Relaxed structures from a DFT study of gaseous Ru(MeCp)(dmpd); name: (2,4-dimethylpentadienyl)(methylcyclopentadienyl)ruthenium

They can include metastable forms and fragments. An ion may have rearranged or come apart. Learned potentials proposed many of the starting structures.

The neutral form of Ru(MeCp)(dmpd) (13 C, 18 H and 1 Ru atoms, singlet), relaxed in ωB97X-D3(BJ):
32
pbc="F F F"
Ru 0.229 -0.087 0.25
C -0.794 -1.964 -0.382
C 0.59 -2.027 -0.733
C 1.142 -2.221 -2.116
C 1.354 -1.926 0.475
C 0.428 -1.797 1.569
C -0.896 -1.827 1.036
H -1.625 -2.008 -1.086
H 2.139 -1.767 -2.206
H 1.228 -3.294 -2.351
H 0.486 -1.761 -2.871
H 2.439 -1.977 0.548
H 0.694 -1.713 2.622
H -1.821 -1.756 1.608
C 1.28 1.391 1.388
C -0.131 1.638 1.454
C -0.862 1.601 2.778
C -0.913 1.752 0.259
C -0.461 1.448 -1.066
C -1.505 1.235 -2.139
C 0.923 1.184 -1.33
H 1.735 1.084 2.338
H 1.937 2.018 0.785
H -1.906 1.272 2.664
H -0.863 2.602 3.242
H -0.355 0.915 3.474
H -1.996 1.826 0.396
H -1.178 0.451 -2.839
H -2.478 0.94 -1.717
H -1.647 2.16 -2.723
H 1.122 0.734 -2.311
H 1.704 1.876 -1.016

The cation of Ru(MeCp)(dmpd) (13 C, 18 H and 1 Ru atoms, charge +1, doublet), relaxed in ωB97X-D3(BJ):
32
pbc="F F F"
Ru -0.023 -0.467 0.438
C -0.759 -1.006 -1.605
C 0.587 -1.472 -1.478
C 1.739 -1.111 -2.364
C 0.617 -2.393 -0.381
C -0.71 -2.51 0.151
C -1.559 -1.648 -0.614
H -1.111 -0.286 -2.344
H 1.826 -1.859 -3.169
H 2.688 -1.108 -1.808
H 1.593 -0.13 -2.834
H 1.499 -2.933 -0.035
H -1.021 -3.158 0.969
H -2.629 -1.505 -0.464
C -0.849 0 2.392
C -1.274 1.013 1.502
C -2.749 1.238 1.268
C -0.368 1.697 0.628
C 1.033 1.488 0.407
C 1.633 2.155 -0.808
C 1.788 0.533 1.123
H 0.047 0.104 3.004
H -1.629 -0.621 2.84
H -3.333 0.351 1.549
H -3.082 2.069 1.911
H -2.972 1.504 0.225
H -0.851 2.338 -0.115
H 2.489 1.585 -1.192
H 2.007 3.147 -0.507
H 0.899 2.298 -1.614
H 1.701 0.407 2.203
H 2.773 0.28 0.721

The anion of Ru(MeCp)(dmpd) (13 C, 18 H and 1 Ru atoms, charge -1, doublet), relaxed in ωB97X-D3(BJ):
32
pbc="F F F"
Ru -0.068 -0.616 -0.173
C -0.283 -2.738 0.473
C 0.266 -2.03 1.586
C -0.347 -1.913 2.954
C 1.512 -1.471 1.173
C 1.765 -1.866 -0.187
C 0.648 -2.647 -0.625
H -1.222 -3.293 0.477
H -0.023 -2.737 3.618
H -1.446 -1.938 2.895
H -0.061 -0.963 3.433
H 2.175 -0.875 1.803
H 2.659 -1.632 -0.768
H 0.537 -3.124 -1.599
C -1.563 0.023 -1.528
C -0.275 0.634 -1.782
C 0.485 0.387 -3.065
C 0.309 1.411 -0.705
C -0.392 2.386 0.16
C 0.317 2.685 1.464
C -1.557 3.005 -0.135
H -2.354 0.585 -1.015
H -1.949 -0.653 -2.305
H 0.26 1.159 -3.827
H 0.221 -0.596 -3.491
H 1.573 0.398 -2.884
H 1.376 1.656 -0.83
H 0.39 1.766 2.068
H -0.198 3.467 2.046
H 1.351 3.021 1.268
H -2.069 2.826 -1.084
H -2.036 3.681 0.583
